Relaxed surfaces of Ag2MgSiTe4 (I-4)

Miller indices refer to the conventional cell with roughly a = 6.4 Å, c = 12.3 Å. A slab's termination, or an adsorbate's site, needn't be the most stable one. Unless it was free, the lattice is the bulk crystal's, which may come from another functional.

A (101) slab (6 Ag, 3 Mg, 3 Si and 12 Te atoms), relaxed in r2SCAN with the first 11 atoms held:
24
Lattice="6.3837 0 0 -3.1918 6.9197 0 0 0 30.5392" pbc="T T F"
Mg 0 1.251 11.448
Te 1.465 6.056 12.011
Ag 3.192 3.975 12.864
Te 1.475 1.889 13.726
Ag 0 6.699 14.28
Te -1.465 4.473 15.057
Si 0 2.503 15.696
Te 4.908 0.538 16.325
Mg 3.192 5.227 17.112
Te 1.465 3.112 17.675
Ag 3.192 1.031 18.528
Te 0.938 4.783 7.758
Ag 3.084 6.2 8.322
Ag 2.855 3.32 8.983
Te 1.859 0.658 9.401
Si 0.015 5.486 10.016
Te -1.469 3.526 10.691
Te -1.704 5.842 19.354
Ag 0.175 3.894 20.101
Te 5.027 1.6 20.544
Si 3.233 6.52 21.368
Mg 2.798 2.176 22.029
Te 1.713 4.698 22.2
Te 1.375 0.271 23.319

A (110) slab (12 Ag, 6 Mg, 6 Si and 24 Te atoms), relaxed in r2SCAN with the first 24 atoms held:
48
Lattice="9.0279 0 0 0 12.2793 0 0 0 27.9418" pbc="T T F"
Te 0.008 4.686 11.536
Te 4.521 10.826 11.536
Ag 2.257 3.07 11.714
Mg 6.771 3.07 11.714
Mg 2.257 9.209 11.714
Ag 6.771 9.209 11.714
Te 4.506 4.686 11.892
Te 9.02 10.826 11.892
Si 0 0 13.971
Ag 4.514 0 13.971
Te 2.079 1.453 13.963
Te 6.949 1.453 13.978
Ag 0 6.14 13.971
Si 4.514 6.14 13.971
Te 2.435 7.593 13.978
Te 6.593 7.593 13.963
Te 4.521 4.686 16.05
Te 0.008 10.826 16.05
Mg 2.257 3.07 16.228
Ag 6.771 3.07 16.228
Ag 2.257 9.209 16.228
Mg 6.771 9.209 16.228
Te 9.02 4.686 16.406
Te 4.506 10.826 16.406
Te 4.863 11.049 7.37
Te 8.999 4.703 7.467
Ag 3.283 9.13 8.161
Mg 2.061 4.242 9.142
Te 7.189 8.095 9.115
Te 2.475 1.488 9.308
Te 6.541 1.749 9.302
Si 8.825 6.224 9.391
Si 4.645 0.057 9.456
Te 2.22 7.226 9.644
Ag 8.937 0.634 10.043
Ag 5.219 6.789 10.316
Ag 8.323 0.649 17.626
Ag 4.604 6.773 17.899
Te 2.294 1.087 18.298
Si 8.897 6.197 18.486
Si 4.716 0.084 18.551
Te 2.039 7.628 18.634
Te 7.001 7.888 18.64
Te 6.353 1.955 18.826
Mg 2.453 10.382 18.8
Ag 1.231 2.99 19.78
Te 4.543 10.843 20.475
Te 8.678 4.909 20.572

A (101) slab (12 Ag, 6 Mg, 6 Si and 24 Te atoms), relaxed in r2SCAN with the first 26 atoms held:
48
Lattice="7.6204 0 0 -2.2728 11.5934 0 0 0 31.392" pbc="T T F"
Mg 3.81 5.273 11.448
Mg -1.136 11.069 11.448
Te -0.06 1.93 12.011
Te 2.613 7.727 12.011
Ag 4.947 1.233 12.864
Ag 0 7.03 12.864
Te 3.771 3.666 13.726
Te -1.175 9.463 13.726
Ag 1.136 2.991 14.28
Ag 3.81 8.788 14.28
Te -0.272 5.253 15.057
Te 2.402 11.05 15.057
Si 4.947 4.748 15.696
Si 0 10.545 15.696
Te 1.106 1.114 16.325
Te 3.78 6.911 16.325
Mg 6.083 0.709 17.112
Mg 1.136 6.506 17.112
Te 4.886 3.163 17.675
Te -0.06 8.96 17.675
Ag 2.273 2.467 18.528
Ag 4.947 8.263 18.528
Te 1.097 4.899 19.39
Te 3.771 10.696 19.39
Ag 6.083 4.224 19.944
Ag 1.136 10.021 19.944
Te 1.775 8.45 7.842
Te 6.527 2.957 7.897
Ag 6.869 0.421 8.462
Ag -0.444 7.657 9.064
Ag 4.292 2.034 9.202
Te 2.441 4.1 9.333
Te 5.154 9.636 9.458
Si 0.093 3.563 10.03
Si 2.672 9.244 9.954
Te 1.527 11.431 10.721
Te 6.467 5.676 10.755
Te 2.013 0.713 20.65
Te 4.638 6.522 20.746
Mg -1.675 8.947 21.068
Si 7.183 0.442 21.325
Si 2.203 6.037 21.353
Mg 3.453 2.813 21.684
Te 0.748 7.994 22.128
Te 6.152 2.54 22.164
Ag 2.745 9.67 22.444
Te 2.287 4.592 23.34
Te 5.135 10.461 23.269

A (121) slab (8 Ag, 4 Mg, 4 Si and 16 Te atoms), relaxed in r2SCAN with the first 13 atoms held:
32
Lattice="7.6204 0 0 0.401 11.8073 0 0 0 26.218" pbc="T T F"
Te 2.402 2.475 11.053
Si 7.62 1.726 11.371
Te 1.498 6.807 11.904
Ag 6.484 5.949 12.066
Te 7.961 11.193 12.347
Ag 5.348 10.172 12.761
Te 6.454 3.321 12.96
Mg 3.81 2.589 13.457
Te 5.076 7.561 13.834
Si 2.674 6.812 14.152
Te 3.771 0.086 14.685
Ag 1.537 11.035 14.847
Te 2.613 4.472 15.128
Te 7.768 8.75 8.245
Ag 7.229 11.296 8.668
Te 6.584 2.065 9.089
Te 5.454 5.658 9.345
Si 5.671 8.052 9.356
Ag 4.337 0.78 9.998
Te 4.18 9.883 10.105
Ag 3.163 5.112 10.631
Mg 1.503 9.271 10.715
Ag 7.392 3.654 15.688
Te 1.421 8.373 15.71
Mg 6.36 7.401 16.391
Te 7.558 0.86 16.784
Si 5.181 0.049 16.933
Ag 4.553 3.887 17.005
Mg 2.739 11.011 17.337
Te 6.727 5.184 17.848
Te 5.176 9.575 17.892
Te 3.741 1.519 18.325

A (102) slab (10 Ag, 5 Mg, 5 Si and 20 Te atoms), relaxed in r2SCAN with the first 8 atoms held:
40
Lattice="6.3837 0 0 0 17.714 0 0 0 23.5426" pbc="T T F"
Te 4.656 15.358 11.625
Te 4.908 2.193 11.735
Si 0 4.256 11.768
Te 4.919 6.327 11.793
Ag 0 8.684 11.768
Ag 0 13.113 11.768
Mg 0 17.541 11.768
Te 4.667 10.861 11.918
Te 4.59 2.239 6.647
Te 4.819 6.741 7.28
Te 4.886 10.766 7.285
Te 4.406 15.477 7.438
Ag 5.848 0.161 7.952
Mg 5.815 4.151 7.987
Si 5.965 8.717 8.106
Ag 5.783 13.243 8.069
Ag 3.775 1.95 9.209
Te 1.603 8.676 9.468
Mg 3.206 11.06 9.549
Te 1.683 13.339 9.539
Si 3.114 15.456 9.534
Ag 3.19 6.249 9.605
Te 1.754 17.585 9.59
Te 1.526 4.043 9.754
Te 1.285 4.268 13.948
Te 1.719 8.666 13.925
Te 1.879 12.995 13.911
Ag 3.249 2.362 13.957
Si 3.135 10.753 13.968
Mg 3.337 6.288 14.201
Ag 3.597 15.351 14.215
Te 1.292 17.239 14.218
Mg 5.94 12.849 15.329
Si 5.505 17.045 15.372
Ag 5.852 8.195 15.517
Ag 5.397 3.772 15.582
Te 4.482 10.666 16.061
Te 4.361 1.3 16.26
Te 4.515 6.119 16.604
Te 4.887 15.04 16.681
